Relaxed surfaces of Ta3Co3C (Fd-3m)

Miller indices refer to the conventional cell with roughly a = 11.3 Å. A slab's termination, or an adsorbate's site, needn't be the most stable one. Unless it was free, the lattice is the bulk crystal's, which may come from another functional.

A (111) slab (8 C, 24 Co and 24 Ta atoms, net moment 35.1 μB), relaxed in r2SCAN with the first 21 atoms held:
56
Lattice="8.0024 0 0 -4.0012 6.9302 0 0 0 26.4704" pbc="T T F"
Ta 4.455 0.262 11.594
Ta 7.548 0.262 11.594
Ta 6.002 2.941 11.594
C 0 2.31 12.04
C 4.001 2.31 12.04
Co -2.001 5.775 12.04
C 2.001 5.775 12.04
Ta 2.001 1.679 12.487
Ta 0.454 4.358 12.487
Ta 3.547 4.358 12.487
Co -2.001 4.342 13.984
Co -3.242 6.492 13.984
Co -0.759 6.492 13.984
Ta -0.454 2.048 14.12
Ta 4.455 2.048 14.12
Ta 2.001 6.299 14.12
Co 2.001 3.465 14.604
Co 2.001 1.155 15.307
C 6.002 1.155 15.307
Co 0 4.62 15.307
Co 4.001 4.62 15.307
Ta 2.001 1.504 7.731
Co -0.698 1.907 7.655
Co 4.699 1.907 7.655
Ta 0.302 4.446 7.731
Ta 3.699 4.446 7.731
Co 2.001 6.581 7.655
Co -2.001 5.775 8.003
C 2.001 3.465 8.559
Co -2.001 3.51 8.752
Co -3.962 6.908 8.752
Co -0.039 6.908 8.752
Co 6.002 1.155 9.575
Ta 0.461 2.577 9.924
Ta 3.54 2.577 9.924
Ta 2.001 5.242 9.924
Co 2.001 0.298 10.119
Co -0.743 5.049 10.119
Co 4.744 5.049 10.119
Co -2.001 5.775 16.034
Ta 4.438 0.252 16.463
Ta 7.565 0.252 16.463
Ta 6.002 2.96 16.463
Co 0.769 2.754 16.681
Co 3.232 2.754 16.681
Co 2.001 4.887 16.681
Ta 2.001 0.583 18.056
Ta -0.496 4.906 18.056
Ta 4.497 4.906 18.056
Co 2.001 3.465 18.645
C -2.001 3.54 18.739
C -3.936 6.893 18.739
C -0.065 6.893 18.739
Ta -0.488 2.028 18.802
Ta 4.489 2.028 18.802
Ta 2.001 6.339 18.802

A (110) slab (12 C, 36 Co and 36 Ta atoms, net moment 54.4 μB), relaxed in r2SCAN with the first 28 atoms held:
84
Lattice="8.0024 0 0 0 11.317 0 0 0 25.6624" pbc="T T F"
Co 0 0 11.451
Co 4.001 0 11.451
Ta 6.002 2.057 11.451
Co 0.759 2.292 11.451
Co 3.242 2.292 11.451
Ta 2.001 4.886 11.451
C 0 5.659 11.451
C 4.001 5.659 11.451
Ta 6.002 6.431 11.451
Co 4.761 9.025 11.451
Co 7.243 9.025 11.451
Ta 2.001 9.261 11.451
Co 2.001 0.537 12.692
Co 6.002 10.78 12.692
Ta 4.455 4.244 12.998
Ta 7.548 4.244 12.998
Ta 0.454 7.073 12.998
Ta 3.547 7.073 12.998
Co 2.001 2.829 13.452
C 6.002 2.829 13.452
C 2.001 8.488 13.452
Co 6.002 8.488 13.452
Ta 4.455 1.415 13.906
Ta 7.548 1.415 13.906
Ta 0.454 9.902 13.906
Ta 3.547 9.902 13.906
Co 2.001 5.121 14.211
Co 6.002 6.196 14.211
C 0 0 7.41
C 4.001 0 7.41
Ta 2.001 0.733 7.6
Co 0.714 3.427 7.554
Co 3.287 3.427 7.554
Ta 6.002 3.811 7.591
Ta 2.001 7.506 7.591
Co 4.716 7.89 7.554
Co 7.288 7.89 7.554
Ta 6.002 10.584 7.6
Co 0 5.659 7.672
Co 4.001 5.659 7.672
Co 2.001 5.229 8.711
Co 6.002 6.089 8.711
Ta 4.446 1.38 9
Ta 7.558 1.38 9
Ta 0.444 9.937 9
Ta 3.557 9.937 9
C 6.002 2.806 9.418
Co 2.001 2.883 9.447
Co 6.002 8.434 9.447
C 2.001 8.511 9.418
Ta 4.427 4.196 9.933
Ta 7.576 4.196 9.933
Ta 0.426 7.121 9.933
Ta 3.575 7.121 9.933
Co 2.001 0.584 10.163
Co 6.002 10.733 10.163
Co 0.761 3.345 15.442
Co 3.24 3.345 15.442
Ta 6.002 3.706 15.447
Co 0 5.659 15.361
Co 4.001 5.659 15.361
Ta 2.001 7.611 15.447
Co 4.762 7.972 15.442
Co 7.242 7.972 15.442
C 0 0 15.464
C 4.001 0 15.464
Ta 2.001 0.773 15.502
Ta 6.002 10.544 15.502
Co 2.001 5.109 16.761
Co 6.002 6.208 16.761
Ta 4.541 1.464 16.966
Ta 7.462 1.464 16.966
Ta 0.54 9.853 16.966
Ta 3.461 9.853 16.966
Co 2.001 2.788 17.432
Co 6.002 8.529 17.432
Ta 4.288 4.232 17.624
Ta 7.715 4.232 17.624
Ta 0.287 7.085 17.624
Ta 3.714 7.085 17.624
C 6.002 2.922 17.668
C 2.001 8.395 17.668
Co 2.001 0.571 18.037
Co 6.002 10.746 18.037

A (100) slab (8 C, 24 Co and 24 Ta atoms, net moment 35 μB), relaxed in r2SCAN with the first 21 atoms held:
56
Lattice="8.0024 0 0 0 8.0024 0 0 0 25.5751" pbc="T T F"
Ta 6.002 0 10.921
Co 0.759 0 11.157
Co 3.242 0 11.157
Co 2.001 2.001 11.694
C 6.002 2.001 11.694
Co 2.001 6.002 11.694
C 6.002 6.002 11.694
Co 0.759 4.001 12.231
Co 3.242 4.001 12.231
Ta 6.002 4.001 12.467
Ta 4.455 1.547 13.109
Ta 7.548 1.547 13.109
Ta 4.455 6.456 13.109
Ta 7.548 6.456 13.109
Ta 2.001 0 13.75
Co 2.001 2.76 13.986
Co 2.001 5.242 13.986
C 0 0 14.523
C 4.001 0 14.523
Co 0 4.001 14.523
Co 4.001 4.001 14.523
Ta 0.452 2.142 7.706
Ta 3.549 2.142 7.706
Ta 0.452 5.86 7.706
Ta 3.549 5.86 7.706
Co 6.002 1.235 8.263
Ta 6.002 4.001 8.257
Co 6.002 6.767 8.263
C 0.078 4.001 8.664
C 3.924 4.001 8.664
Co 4.073 0 8.905
Co 7.931 0 8.905
Co 2.001 1.21 9.38
Co 2.001 6.793 9.38
Ta 2.001 4.001 9.568
Ta 4.443 2.525 10.291
Ta 7.561 2.525 10.291
Ta 4.443 5.477 10.291
Ta 7.561 5.477 10.291
Co 6.002 2.737 14.951
Co 6.002 5.266 14.951
Ta 6.002 0 15.221
Ta 0.42 1.587 15.998
Ta 3.581 1.587 15.998
Ta 0.42 6.416 15.998
Ta 3.581 6.416 15.998
Ta 2.001 4.001 16.417
Co 4.862 4.001 16.698
Co 7.141 4.001 16.698
Co 6.002 1.874 17.12
Co 6.002 6.129 17.12
C 2.001 2.021 17.314
C 2.001 5.981 17.314
Co 4.705 0 17.665
Co 7.298 0 17.665
Ta 2.001 0 17.888

A (311) slab (12 C, 36 Co and 36 Ta atoms, net moment 54.7 μB), relaxed in r2SCAN with the first 32 atoms held:
84
Lattice="8.0024 0 0 -4.0012 13.2704 0 0 0 26.1516" pbc="T T F"
Ta 2.001 3.29 10.87
Ta 0.454 10.062 11.644
Ta 3.547 10.062 11.644
Co 2.001 5.887 11.834
Co 2.001 0.603 11.877
C 6.002 0.603 11.877
Co 0 7.238 11.877
Co 4.001 7.238 11.877
Co -2.001 8.59 11.921
Ta -0.454 4.415 12.11
Ta 4.455 4.415 12.11
Co 2.001 8.132 12.892
Ta -2.001 11.187 12.884
Ta 0.454 12.86 12.963
Ta 3.547 12.86 12.963
Co 0.759 2.184 13.216
Co 3.242 2.184 13.216
Ta 6.002 2.083 13.429
Co 2.001 4.222 13.583
C 6.002 4.222 13.583
C 0 10.858 13.583
C 4.001 10.858 13.583
Ta 6.002 6.362 13.737
Co 0.759 6.261 13.951
Co 3.242 6.261 13.951
Ta -0.454 8.855 14.203
Ta 4.455 8.855 14.203
Co 2.001 0.313 14.274
Ta 2.001 10.528 14.282
Ta -0.454 4.03 15.056
Ta 4.455 4.03 15.056
Co 2.001 13.125 15.246
Co 2.001 12.505 7.668
Ta 0.44 2.515 8.369
Ta 3.561 2.515 8.369
Co 6.002 1.494 8.548
Co -2.001 12.034 8.568
Co 0.073 13.232 8.623
Co 3.928 13.232 8.623
Ta 0.227 10.524 8.877
Ta 3.774 10.524 8.877
Co 2.001 0.979 9.437
Ta 6.002 3.884 9.626
Ta 0.522 5.737 9.686
Ta 3.479 5.737 9.686
Co -0.77 8.171 9.776
Co 4.771 8.171 9.776
C 2.001 10.231 10.005
C 0.062 3.679 10.082
C 3.939 3.679 10.082
Co -2.001 10.225 10.131
Ta 2.001 8.09 10.199
Ta 2.001 12.387 10.305
Co -3.248 12.293 10.622
Co -0.753 12.293 10.622
Co 6.002 6.315 10.691
Ta -0.445 1.661 10.854
Ta 4.446 1.661 10.854
Co -0.017 1.197 15.251
Co 4.018 1.197 15.251
Co 2.001 2.571 15.318
C -2.001 7.829 15.327
Co 2.001 7.691 15.403
Ta -0.428 11.643 15.604
Ta 4.429 11.643 15.604
Co 6.002 2.179 16.243
Ta 2.001 5.033 16.254
Ta -0.445 6.748 16.316
Ta 4.447 6.748 16.316
Co 0.756 9.289 16.47
Co 3.245 9.289 16.47
Ta -2.001 9.462 16.687
Co 2.001 11.347 16.694
Ta 2.001 0.382 16.948
C -2.001 11.525 17.029
C 0.078 4.863 17.181
C 3.923 4.863 17.181
Co 4.856 0.292 17.257
Co 7.148 0.292 17.257
Ta 6.002 4.487 17.513
Ta 0.462 2.763 17.552
Ta 3.539 2.763 17.552
C 2.001 1.843 18.486
Co 6.002 2.135 18.546
